Relaxed structures from a DFT study of the reaction O-WF5* + Si2H6 → O-WHF4* + SiH2(SiH3)F (ligand swap with a co-reactant; following O-H* + WF6 → O-WF5* + HF; the grafted W is bonded to one O of the surface) on α-cristobalite SiO2(101) with 4.9 single silanols per nm²

They can include metastable forms and reference structures, such as a clean host or a free molecule. Learned potentials proposed many of the starting structures, and made any amorphous part.

A slab (5 F, 21 H, 64 O, 34 Si and 1 W atoms), relaxed in r2SCAN+rVV10 with the first 40 atoms held:
125
Lattice="12.8567 0 0 -2.0524 12.6918 0 0 0 25" pbc="T T F"
H 7.08 2.814 6
H 3.353 5.987 6
H -0.375 9.16 6
H 8.755 12.333 6
H 1.73 0.184 6.474
H 10.859 3.357 6.474
H 7.132 6.53 6.474
H 3.405 9.703 6.474
O 5.86 1.102 7.332
O 2.133 4.275 7.332
O 11.262 7.448 7.332
O 7.535 10.621 7.332
Si 6.589 2.542 7.355
Si 2.862 5.715 7.355
Si -0.866 8.888 7.355
Si 8.264 12.061 7.355
Si 2.254 0.294 7.843
O 9.266 0.518 7.774
Si 11.383 3.467 7.843
O 5.539 3.691 7.774
Si 7.656 6.64 7.843
O 1.812 6.864 7.774
Si 3.929 9.813 7.843
O 10.942 10.037 7.774
O 0 2.816 7.898
O 9.129 5.989 7.898
O 5.402 9.162 7.898
O 1.675 12.335 7.898
Si 5.232 0.017 8.345
O 2.383 1.84 8.29
Si 1.505 3.19 8.345
O 11.512 5.013 8.29
Si 10.634 6.363 8.345
O 7.785 8.186 8.29
Si 6.907 9.536 8.345
O 4.058 11.358 8.29
O 7.806 2.577 8.414
O 4.078 5.75 8.414
O 0.351 8.923 8.414
O 9.48 12.096 8.414
Si 9.109 1.722 8.846
Si 10.776 11.236 8.849
O 10.409 2.677 8.864
Si 5.378 4.892 8.853
O 6.679 5.848 8.863
Si 1.649 8.065 8.855
O 2.952 9.021 8.865
O -0.775 12.188 8.866
O 5.247 0.635 9.838
O 1.537 3.831 9.826
O 10.667 7.017 9.817
O 6.916 10.169 9.831
O 8.942 1.146 10.347
O 5.195 4.31 10.349
O 10.534 10.648 10.331
O 1.455 7.493 10.352
O 0.145 2.131 11.241
O 9.211 5.349 11.209
Si 4.59 0.397 11.291
Si 0.893 3.567 11.277
Si 10.003 6.76 11.26
O 5.494 8.514 11.293
Si 6.29 9.918 11.293
O 1.753 11.676 11.289
O 3.593 1.611 11.646
O -0.148 4.749 11.63
O 8.984 7.958 11.612
O 5.28 11.137 11.649
Si 11.075 10.817 11.846
Si 9.465 1.387 11.861
Si 5.697 4.519 11.877
Si 1.949 7.67 11.886
O -0.316 10.16 11.971
O 10.919 0.746 12.11
O 7.172 3.899 12.095
O 3.422 7.052 12.087
O 9.58 2.95 12.225
O -1.623 12.378 12.229
Si 8.71 4.306 12.349
O 5.814 6.082 12.252
O 2.06 9.23 12.301
O 5.778 0.42 12.401
Si 12.479 1.075 12.359
O 2.055 3.6 12.402
O 11.168 6.758 12.38
Si 4.956 7.444 12.398
O 7.464 9.956 12.398
Si 1.192 10.59 12.356
Si 5.092 12.327 12.707
O 8.395 0.632 12.817
Si 3.379 2.752 12.782
O 4.663 3.732 12.838
Si -0.377 5.893 12.758
O 0.906 6.873 12.834
Si 8.769 9.074 12.769
O 10.054 10.054 12.84
O -0.154 1.721 13.837
O 8.914 4.992 13.811
O 1.304 11.302 13.809
O 5.081 8.074 13.883
H 0.736 1.648 14.207
O 3.033 2.086 14.221
H 9.789 4.885 14.208
O -0.749 5.217 14.19
O 8.429 8.364 14.189
O 4.914 11.666 14.213
H 8.757 7.471 14.337
H 5.96 8.184 14.263
H -0.278 4.425 14.468
H 3.631 1.43 14.596
H 1.548 10.761 14.565
H 8.08 11.842 14.705
H 10.12 2.541 15.089
H 10.332 11.921 15.559
F 5.257 0.195 15.749
F 3.141 10.292 15.707
Si 8.917 12.257 15.863
W 4.485 11.549 15.987
Si 10.719 1.862 16.268
F 5.668 10.175 16.288
F 7.819 0.116 16.417
H 12.028 2.503 16.558
H 8.491 11.466 17.045
H 9.83 2.101 17.434
F 4.022 11.559 17.78

A slab (5 F, 21 H, 64 O, 34 Si and 1 W atoms), relaxed in r2SCAN+rVV10 with the first 40 atoms held:
125
Lattice="12.8567 0 0 -2.0524 12.6918 0 0 0 25" pbc="T T F"
H 7.08 2.814 6
H 3.353 5.987 6
H -0.375 9.16 6
H 8.755 12.333 6
H 1.73 0.184 6.474
H 10.859 3.357 6.474
H 7.132 6.53 6.474
H 3.405 9.703 6.474
O 5.86 1.102 7.332
O 2.133 4.275 7.332
O 11.262 7.448 7.332
O 7.535 10.621 7.332
Si 6.589 2.542 7.355
Si 2.862 5.715 7.355
Si -0.866 8.888 7.355
Si 8.264 12.061 7.355
Si 2.254 0.294 7.843
O 9.266 0.518 7.774
Si 11.383 3.467 7.843
O 5.539 3.691 7.774
Si 7.656 6.64 7.843
O 1.812 6.864 7.774
Si 3.929 9.813 7.843
O 10.942 10.037 7.774
O 0 2.816 7.898
O 9.129 5.989 7.898
O 5.402 9.162 7.898
O 1.675 12.335 7.898
Si 5.232 0.017 8.345
O 2.383 1.84 8.29
Si 1.505 3.19 8.345
O 11.512 5.013 8.29
Si 10.634 6.363 8.345
O 7.785 8.186 8.29
Si 6.907 9.536 8.345
O 4.058 11.358 8.29
O 7.806 2.577 8.414
O 4.078 5.75 8.414
O 0.351 8.923 8.414
O 9.48 12.096 8.414
Si 9.109 1.722 8.847
Si 10.775 11.236 8.85
O 10.409 2.678 8.864
Si 5.378 4.892 8.854
O 6.679 5.848 8.863
Si 1.649 8.064 8.855
O 2.952 9.021 8.864
O -0.774 12.188 8.866
O 5.248 0.634 9.838
O 1.54 3.828 9.826
O 10.671 7.018 9.816
O 6.911 10.168 9.832
O 8.944 1.147 10.348
O 10.528 10.657 10.334
O 5.199 4.311 10.35
O 1.453 7.49 10.352
O 0.151 2.122 11.245
O 9.222 5.339 11.2
Si 4.591 0.392 11.29
Si 0.895 3.56 11.276
Si 10.007 6.755 11.256
O 5.497 8.507 11.297
Si 6.289 9.914 11.297
O 1.759 11.669 11.286
O 3.591 1.603 11.645
O -0.149 4.742 11.62
O 8.983 7.949 11.607
O 5.275 11.127 11.664
Si 11.072 10.819 11.849
Si 9.468 1.38 11.862
Si 5.7 4.517 11.879
Si 1.946 7.665 11.887
O -0.319 10.159 11.959
O 10.923 0.743 12.111
O 7.177 3.903 12.095
O 3.42 7.048 12.087
O 9.58 2.942 12.236
Si 8.717 4.303 12.344
O 5.813 6.079 12.26
O 2.054 9.224 12.304
O -1.625 12.376 12.251
O 5.778 0.419 12.4
Si 12.48 1.077 12.374
O 2.057 3.599 12.401
O 11.169 6.754 12.38
Si 4.953 7.44 12.401
O 7.467 9.951 12.398
Si 1.188 10.586 12.352
Si 5.09 12.325 12.716
O 8.402 0.618 12.818
Si 3.379 2.746 12.779
O 4.665 3.723 12.835
Si -0.377 5.883 12.75
O 0.905 6.864 12.834
Si 8.77 9.064 12.766
O 10.054 10.046 12.841
O -0.159 1.74 13.844
O 8.933 4.996 13.803
O 1.289 11.296 13.805
O 5.074 8.071 13.887
H 0.732 1.674 14.211
O 3.032 2.084 14.219
H 9.825 4.931 14.171
O -0.747 5.188 14.175
O 8.431 8.346 14.181
O 4.907 11.679 14.227
H 8.736 7.442 14.313
H 5.953 8.166 14.272
H -0.315 4.357 14.397
H 3.619 1.42 14.597
H 1.546 10.756 14.558
H 6.833 2.44 14.806
H 6.246 4.738 15.253
F 3.136 10.23 15.643
F 5.175 0.133 15.742
Si 6.705 3.469 15.874
W 4.437 11.518 15.988
F 5.655 10.175 16.293
F 7.702 0.12 16.489
H 8.042 3.684 16.481
H 3.868 2.499 16.989
Si 5.207 2.814 17.548
F 3.915 11.461 17.763
H 5.718 1.624 18.272
H 5.058 3.928 18.519

A slab (5 F, 21 H, 64 O, 34 Si and 1 W atoms), relaxed in r2SCAN+rVV10 with the first 40 atoms held:
125
Lattice="12.8567 0 0 -2.0524 12.6918 0 0 0 25" pbc="T T F"
H 7.08 2.814 6
H 3.353 5.987 6
H -0.375 9.16 6
H 8.755 12.333 6
H 1.73 0.184 6.474
H 10.859 3.357 6.474
H 7.132 6.53 6.474
H 3.405 9.703 6.474
O 5.86 1.102 7.332
O 2.133 4.275 7.332
O 11.262 7.448 7.332
O 7.535 10.621 7.332
Si 6.589 2.542 7.355
Si 2.862 5.715 7.355
Si -0.866 8.888 7.355
Si 8.264 12.061 7.355
Si 2.254 0.294 7.843
O 9.266 0.518 7.774
Si 11.383 3.467 7.843
O 5.539 3.691 7.774
Si 7.656 6.64 7.843
O 1.812 6.864 7.774
Si 3.929 9.813 7.843
O 10.942 10.037 7.774
O 0 2.816 7.898
O 9.129 5.989 7.898
O 5.402 9.162 7.898
O 1.675 12.335 7.898
Si 5.232 0.017 8.345
O 2.383 1.84 8.29
Si 1.505 3.19 8.345
O 11.512 5.013 8.29
Si 10.634 6.363 8.345
O 7.785 8.186 8.29
Si 6.907 9.536 8.345
O 4.058 11.358 8.29
O 7.806 2.577 8.414
O 4.078 5.75 8.414
O 0.351 8.923 8.414
O 9.48 12.096 8.414
Si 9.109 1.721 8.846
Si 10.778 11.238 8.845
O 10.408 2.678 8.864
Si 5.376 4.891 8.853
O 6.679 5.847 8.864
Si 1.649 8.064 8.854
O 2.952 9.021 8.865
O -0.774 12.191 8.865
O 5.259 0.638 9.836
O 1.548 3.843 9.818
O 10.63 7.009 9.827
O 6.924 10.17 9.829
O 8.953 1.123 10.34
O 5.183 4.299 10.343
O 10.557 10.653 10.332
O 1.45 7.491 10.35
O 0.149 2.147 11.22
Si 4.619 0.39 11.293
Si 0.906 3.578 11.269
O 9.237 5.352 11.296
Si 10.018 6.767 11.301
O 5.546 8.489 11.3
Si 6.316 9.907 11.295
O 1.8 11.661 11.292
O -0.131 4.757 11.63
O 3.607 1.588 11.655
O 9.004 7.961 11.696
O 5.284 11.109 11.653
Si 9.49 1.364 11.849
Si -1.734 10.846 11.834
Si 5.713 4.485 11.865
Si 1.977 7.655 11.874
O 7.181 3.841 12.041
O 3.454 7.033 12.031
O -0.277 10.172 11.968
O 10.95 0.725 12.095
O 9.601 2.925 12.203
O 5.842 6.046 12.247
O -1.563 12.41 12.201
Si 12.503 1.086 12.339
O 2.096 9.212 12.298
O 5.812 0.419 12.399
O 2.072 3.595 12.389
Si 8.704 4.263 12.376
O 11.222 6.786 12.378
Si 4.984 7.407 12.379
O 7.498 9.976 12.389
Si 1.237 10.576 12.357
Si 5.118 12.31 12.703
O 8.434 0.595 12.813
Si 3.387 2.74 12.777
O 4.679 3.707 12.839
Si -0.345 5.897 12.765
O 0.954 6.86 12.841
Si 8.818 9.129 12.8
O 10.096 10.117 12.843
O -0.136 1.733 13.819
O 1.362 11.275 13.818
O 8.789 4.837 13.882
O 5.075 8.025 13.873
H 0.765 1.692 14.171
O 3.017 2.076 14.215
H 9.657 5.042 14.247
O -0.709 5.218 14.195
O 8.573 8.433 14.244
O 4.941 11.647 14.209
H 5.928 8.017 14.319
H -0.319 4.366 14.413
H 3.578 1.377 14.566
H 1.616 10.716 14.559
H 8.229 11.701 14.695
H 8.686 8.969 15.033
H 10.091 2.397 15.131
H 10.485 11.896 15.504
F 3.267 10.095 15.624
Si 9.062 12.161 15.842
W 4.608 11.334 15.976
F 3.306 12.662 15.976
F 5.847 9.968 16.061
Si 10.728 1.736 16.297
F 5.892 12.565 16.478
H 12.008 2.426 16.603
H 8.708 11.301 17.006
H 9.835 1.879 17.473
F 4.257 11.104 17.781

A slab (5 F, 21 H, 64 O, 34 Si and 1 W atoms), relaxed in r2SCAN+rVV10 with the first 40 atoms held:
125
Lattice="12.8567 0 0 -2.0524 12.6918 0 0 0 25" pbc="T T F"
H 7.08 2.814 6
H 3.353 5.987 6
H -0.375 9.16 6
H 8.755 12.333 6
H 1.73 0.184 6.474
H 10.859 3.357 6.474
H 7.132 6.53 6.474
H 3.405 9.703 6.474
O 5.86 1.102 7.332
O 2.133 4.275 7.332
O 11.262 7.448 7.332
O 7.535 10.621 7.332
Si 6.589 2.542 7.355
Si 2.862 5.715 7.355
Si -0.866 8.888 7.355
Si 8.264 12.061 7.355
Si 2.254 0.294 7.843
O 9.266 0.518 7.774
Si 11.383 3.467 7.843
O 5.539 3.691 7.774
Si 7.656 6.64 7.843
O 1.812 6.864 7.774
Si 3.929 9.813 7.843
O 10.942 10.037 7.774
O 0 2.816 7.898
O 9.129 5.989 7.898
O 5.402 9.162 7.898
O 1.675 12.335 7.898
Si 5.232 0.017 8.345
O 2.383 1.84 8.29
Si 1.505 3.19 8.345
O 11.512 5.013 8.29
Si 10.634 6.363 8.345
O 7.785 8.186 8.29
Si 6.907 9.536 8.345
O 4.058 11.358 8.29
O 7.806 2.577 8.414
O 4.078 5.75 8.414
O 0.351 8.923 8.414
O 9.48 12.096 8.414
Si 9.109 1.722 8.846
Si 10.776 11.236 8.849
O 10.409 2.677 8.865
Si 5.378 4.892 8.853
O 6.679 5.848 8.863
Si 1.65 8.064 8.854
O 2.952 9.022 8.864
O -0.775 12.189 8.866
O 5.247 0.639 9.836
O 1.536 3.829 9.827
O 10.667 7.015 9.818
O 6.916 10.172 9.83
O 8.942 1.145 10.346
O 5.194 4.308 10.348
O 10.536 10.646 10.33
O 1.46 7.492 10.353
O 9.216 5.348 11.215
Si 4.593 0.401 11.289
O 0.15 2.133 11.254
Si 0.898 3.57 11.282
Si 10.008 6.759 11.263
O 5.509 8.509 11.294
Si 6.296 9.918 11.294
O 1.761 11.678 11.287
O 3.595 1.612 11.648
O -0.142 4.753 11.636
O 8.989 7.957 11.618
O 5.28 11.13 11.658
Si 11.083 10.815 11.843
Si 9.47 1.383 11.858
Si 5.703 4.513 11.874
Si 1.958 7.671 11.885
O -0.307 10.158 11.964
O 10.924 0.74 12.101
O 7.177 3.891 12.086
O 3.432 7.054 12.087
O 9.586 2.945 12.226
O 5.822 6.077 12.249
O -1.615 12.376 12.224
Si 8.713 4.3 12.349
O 2.07 9.231 12.298
O 5.785 0.426 12.394
Si 12.481 1.069 12.362
O 2.062 3.603 12.405
O 11.175 6.76 12.383
Si 4.967 7.439 12.397
O 7.475 9.963 12.395
Si 1.2 10.59 12.353
Si 5.094 12.328 12.707
O 8.403 0.625 12.817
Si 3.384 2.753 12.785
O 4.671 3.729 12.84
Si -0.369 5.898 12.763
O 0.916 6.878 12.835
Si 8.777 9.078 12.77
O 10.067 10.052 12.842
O -0.163 1.696 13.849
O 8.908 4.98 13.815
O 1.309 11.301 13.805
O 5.098 8.067 13.883
H 0.732 1.644 14.212
O 3.038 2.089 14.224
H 9.772 4.851 14.229
O -0.737 5.23 14.198
O 8.427 8.378 14.192
O 4.904 11.683 14.219
H 5.982 8.172 14.255
H 8.78 7.498 14.361
H -0.243 4.462 14.499
H 3.645 1.445 14.607
H 1.538 10.764 14.569
H 8.285 11.927 14.678
H 10.07 2.58 15.109
F 5.248 0.311 15.674
F 3.122 10.409 15.792
H 10.417 12.014 15.8
Si 8.974 12.344 15.928
W 4.47 11.675 15.995
F 7.814 0.258 16.342
Si 10.713 1.949 16.291
F 5.642 10.316 16.386
H 12.007 2.639 16.54
H 8.411 11.555 17.053
H 9.842 2.187 17.47
F 4.003 11.812 17.782

A slab (4 F, 16 H, 64 O, 32 Si and 1 W atoms), relaxed in r2SCAN+rVV10 with the first 40 atoms held:
117
Lattice="12.8567 0 0 -2.0524 12.6918 0 0 0 25" pbc="T T F"
H 7.08 2.814 6
H 3.353 5.987 6
H -0.375 9.16 6
H 8.755 12.333 6
H 1.73 0.184 6.474
H 10.859 3.357 6.474
H 7.132 6.53 6.474
H 3.405 9.703 6.474
O 5.86 1.102 7.332
O 2.133 4.275 7.332
O 11.262 7.448 7.332
O 7.535 10.621 7.332
Si 6.589 2.542 7.355
Si 2.862 5.715 7.355
Si -0.866 8.888 7.355
Si 8.264 12.061 7.355
Si 2.254 0.294 7.843
O 9.266 0.518 7.774
Si 11.383 3.467 7.843
O 5.539 3.691 7.774
Si 7.656 6.64 7.843
O 1.812 6.864 7.774
Si 3.929 9.813 7.843
O 10.942 10.037 7.774
O 0 2.816 7.898
O 9.129 5.989 7.898
O 5.402 9.162 7.898
O 1.675 12.335 7.898
Si 5.232 0.017 8.345
O 2.383 1.84 8.29
Si 1.505 3.19 8.345
O 11.512 5.013 8.29
Si 10.634 6.363 8.345
O 7.785 8.186 8.29
Si 6.907 9.536 8.345
O 4.058 11.358 8.29
O 7.806 2.577 8.414
O 4.078 5.75 8.414
O 0.351 8.923 8.414
O 9.48 12.096 8.414
Si 9.109 1.722 8.848
Si 10.775 11.236 8.85
O 10.409 2.677 8.864
Si 5.378 4.892 8.855
O 6.679 5.848 8.863
Si 1.649 8.065 8.856
O 2.953 9.021 8.864
O -0.774 12.187 8.866
O 5.249 0.636 9.837
O 1.538 3.827 9.827
O 10.667 7.015 9.817
O 6.919 10.167 9.83
O 10.521 10.657 10.333
O 8.941 1.15 10.35
O 5.199 4.315 10.353
O 1.456 7.5 10.357
O 0.14 2.128 11.245
O 9.21 5.344 11.208
Si 4.587 0.393 11.287
Si 0.891 3.562 11.277
Si 9.998 6.758 11.256
O 5.488 8.513 11.289
Si 6.285 9.918 11.288
O 1.75 11.673 11.274
O 3.591 1.608 11.642
O -0.149 4.75 11.618
O 8.977 7.956 11.602
O 5.273 11.139 11.631
Si 11.062 10.823 11.849
Si 9.459 1.384 11.867
Si 5.689 4.522 11.885
Si 1.937 7.68 11.895
O -0.329 10.163 11.957
O 10.914 0.75 12.121
O 7.166 3.911 12.114
O 3.412 7.068 12.107
O 9.566 2.946 12.242
O -1.635 12.38 12.247
O 5.799 6.086 12.264
O 2.043 9.239 12.315
O 5.773 0.413 12.4
Si 12.472 1.083 12.376
O 2.051 3.597 12.403
Si 8.707 4.31 12.356
O 11.16 6.756 12.38
Si 4.949 7.453 12.402
O 7.455 9.954 12.398
Si 1.175 10.601 12.352
Si -0.383 5.888 12.75
Si 5.087 12.319 12.703
O 8.391 0.619 12.821
Si 3.373 2.744 12.781
O 4.654 3.729 12.84
O 0.894 6.875 12.835
Si 8.761 9.068 12.763
O 10.043 10.052 12.841
O -0.159 1.744 13.845
O 8.926 5.002 13.815
O 1.266 11.339 13.789
O 5.094 8.099 13.883
H 0.736 1.68 14.206
O 3.028 2.069 14.216
H 9.826 4.952 14.169
O -0.755 5.19 14.172
H 5.984 8.194 14.244
O 8.415 8.346 14.175
O 4.903 11.609 14.186
H 8.734 7.447 14.313
H -0.324 4.357 14.392
H 3.588 1.363 14.557
H 1.501 10.828 14.571
F 2.867 10.141 15.726
F 3.102 12.596 15.791
W 4.401 11.244 15.9
F 5.867 10.15 16.053
H 5.242 12.624 16.434
F 4.204 11.033 17.729

A slab (4 F, 16 H, 64 O, 32 Si and 1 W atoms), relaxed in r2SCAN+rVV10 with the first 40 atoms held:
117
Lattice="12.8567 0 0 -2.0524 12.6918 0 0 0 25" pbc="T T F"
H 7.08 2.814 6
H 3.353 5.987 6
H -0.375 9.16 6
H 8.755 12.333 6
H 1.73 0.184 6.474
H 10.859 3.357 6.474
H 7.132 6.53 6.474
H 3.405 9.703 6.474
O 5.86 1.102 7.332
O 2.133 4.275 7.332
O 11.262 7.448 7.332
O 7.535 10.621 7.332
Si 6.589 2.542 7.355
Si 2.862 5.715 7.355
Si -0.866 8.888 7.355
Si 8.264 12.061 7.355
Si 2.254 0.294 7.843
O 9.266 0.518 7.774
Si 11.383 3.467 7.843
O 5.539 3.691 7.774
Si 7.656 6.64 7.843
O 1.812 6.864 7.774
Si 3.929 9.813 7.843
O 10.942 10.037 7.774
O 0 2.816 7.898
O 9.129 5.989 7.898
O 5.402 9.162 7.898
O 1.675 12.335 7.898
Si 5.232 0.017 8.345
O 2.383 1.84 8.29
Si 1.505 3.19 8.345
O 11.512 5.013 8.29
Si 10.634 6.363 8.345
O 7.785 8.186 8.29
Si 6.907 9.536 8.345
O 4.058 11.358 8.29
O 7.806 2.577 8.414
O 4.078 5.75 8.414
O 0.351 8.923 8.414
O 9.48 12.096 8.414
Si 9.107 1.721 8.851
O 10.408 2.676 8.864
Si 5.378 4.893 8.857
O 6.68 5.847 8.863
Si 1.652 8.065 8.858
O 2.952 9.024 8.862
Si 10.774 11.237 8.852
O -0.775 12.187 8.865
O 5.262 0.641 9.834
O 1.519 3.826 9.827
O 10.675 7.008 9.817
O 6.92 10.174 9.824
O 10.515 10.669 10.339
O 8.923 1.156 10.355
O 5.187 4.342 10.365
O 1.492 7.495 10.364
O 9.174 5.363 11.212
Si 9.973 6.774 11.243
O 1.664 11.732 11.235
Si 4.562 0.418 11.267
O 0.073 2.172 11.264
Si 0.851 3.594 11.274
O 5.431 8.541 11.259
Si 6.252 9.938 11.267
O 8.96 7.992 11.537
O 3.591 1.664 11.584
O -0.163 4.808 11.605
O 5.247 11.165 11.587
Si 9.395 1.392 11.887
Si 5.646 4.56 11.906
Si 1.913 7.739 11.913
Si 11.012 10.856 11.868
O -0.377 10.217 12.02
O 10.855 0.776 12.16
O 7.121 3.96 12.158
O 3.384 7.159 12.24
O 9.499 2.958 12.256
O 5.748 6.127 12.289
O 2.004 9.312 12.26
Si 1.136 10.668 12.345
O -1.699 12.418 12.256
O 5.712 0.389 12.415
Si 12.411 1.122 12.395
O 2.015 3.623 12.399
Si 8.671 4.338 12.37
O 11.115 6.784 12.387
Si 4.939 7.516 12.42
O 7.408 9.946 12.391
Si -0.412 5.935 12.746
Si 8.722 9.065 12.732
Si 5.03 12.292 12.716
O 8.318 0.622 12.826
Si 3.337 2.76 12.753
O 0.847 6.945 12.835
O 9.984 10.071 12.841
O 4.598 3.769 12.852
O 8.918 5.045 13.819
O 1.28 11.393 13.792
O -0.206 1.784 13.862
O 5.268 8.21 13.873
H 6.198 8.129 14.149
O 8.376 8.257 14.099
H 0.697 1.737 14.204
O 2.995 2.002 14.15
H 9.819 4.984 14.168
O -0.774 5.223 14.164
H 8.727 7.363 14.196
O 4.849 11.524 14.156
H 3.343 1.111 14.278
H -0.331 4.399 14.389
H 1.784 10.887 14.447
F 3.159 9.818 14.942
F 6.642 10.109 15.344
W 4.838 10.412 15.629
H 5.538 11.739 16.389
F 4.996 8.884 16.647
F 3.652 11.04 16.922

A molecule (1 F, 5 H and 2 Si atoms), relaxed in r2SCAN+rVV10:
8
pbc="F F F"
F -1.384 -0.77 -1.613
Si -1.04 0.261 -0.433
H -2.108 0.151 0.591
H -1.069 1.629 -1.006
Si 1.061 -0.245 0.463
H 1.361 0.732 1.541
H 2.11 -0.147 -0.581
H 1.069 -1.613 1.037
